Relaxed crystal structures

YV6Sn6 (P6/mmm), relaxed in r2SCAN+rVV10:
{"group": "P6/mmm", "cell": {"a": 5.459, "c": 9.188}, "sites": [["Y", "1a", 0, 0, 0], ["V", "6i", 0.5, 0, 0.2486], ["Sn", "2c", "1/3", "2/3", 0], ["Sn", "2d", "1/3", "2/3", 0.5], ["Sn", "2e", 0, 0, 0.3302]]}

YMn6Sn6 (P6/mmm), relaxed in r2SCAN+rVV10:
{"group": "P6/mmm", "cell": {"a": 5.633, "c": 9.088}, "sites": [["Y", "1a", 0, 0, 0], ["Mn", "6i", 0.5, 0, 0.247], ["Sn", "2c", "1/3", "2/3", 0], ["Sn", "2d", "1/3", "2/3", 0.5], ["Sn", "2e", 0, 0, 0.3359]]}

ZrMn6Sn6 (P6/mmm), relaxed in r2SCAN+rVV10:
{"group": "P6/mmm", "cell": {"a": 5.528, "c": 9.09}, "sites": [["Zr", "1a", 0, 0, 0], ["Mn", "6i", 0.5, 0, 0.2454], ["Sn", "2c", "1/3", "2/3", 0], ["Sn", "2d", "1/3", "2/3", 0.5], ["Sn", "2e", 0, 0, 0.3295]]}

ThV6Sn6 (P6/mmm), relaxed in r2SCAN+rVV10:
{"group": "P6/mmm", "cell": {"a": 5.517, "c": 9.194}, "sites": [["Th", "1a", 0, 0, 0], ["V", "6i", 0.5, 0, 0.2478], ["Sn", "2c", "1/3", "2/3", 0], ["Sn", "2d", "1/3", "2/3", 0.5], ["Sn", "2e", 0, 0, 0.3418]]}

ThMn6Sn6 (P6/mmm), relaxed in r2SCAN+rVV10:
{"group": "P6/mmm", "cell": {"a": 5.686, "c": 9.195}, "sites": [["Th", "1a", 0, 0, 0], ["Mn", "6i", 0.5, 0, 0.2454], ["Sn", "2c", "1/3", "2/3", 0], ["Sn", "2d", "1/3", "2/3", 0.5], ["Sn", "2e", 0, 0, 0.3411]]}

UMn6Sn6 (P6/mmm), relaxed in r2SCAN+rVV10:
{"group": "P6/mmm", "cell": {"a": 5.649, "c": 9.125}, "sites": [["U", "1a", 0, 0, 0], ["Mn", "6i", 0.5, 0, 0.2436], ["Sn", "2c", "1/3", "2/3", 0], ["Sn", "2d", "1/3", "2/3", 0.5], ["Sn", "2e", 0, 0, 0.3385]]}

ZrFe6Sn6 (P6/mmm), relaxed in r2SCAN+rVV10:
{"group": "P6/mmm", "cell": {"a": 5.338, "c": 8.9}, "sites": [["Zr", "1a", 0, 0, 0], ["Fe", "6i", 0.5, 0, 0.2478], ["Sn", "2c", "1/3", "2/3", 0], ["Sn", "2d", "1/3", "2/3", 0.5], ["Sn", "2e", 0, 0, 0.3285]]}

KNi6Sn6 (R-3m), relaxed in r2SCAN+rVV10:
{"group": "R-3m", "cell": {"a": 5.134, "c": 34.12}, "sites": [["K", "3a", 0, 0, 0], ["Ni", "18h", 0.4961, 0.5039, 0.133], ["Sn", "6c", 0, 0, 0.1371], ["Sn", "6c", 0, 0, 0.2628], ["Sn", "6c", 0, 0, 0.401]]}

ThMn6Sn6 (Immm), relaxed in r2SCAN+rVV10:
{"group": "Immm", "cell": {"a": 5.738, "b": 9.818, "c": 9.112}, "sites": [["Th", "2a", 0, 0, 0], ["Mn", "8k", 0.25, 0.25, 0.25], ["Mn", "4j", 0.5, 0, 0.2501], ["Sn", "4g", 0, 0.3368, 0], ["Sn", "4h", 0, 0.333, 0.5], ["Sn", "4i", 0, 0, 0.3424]]}
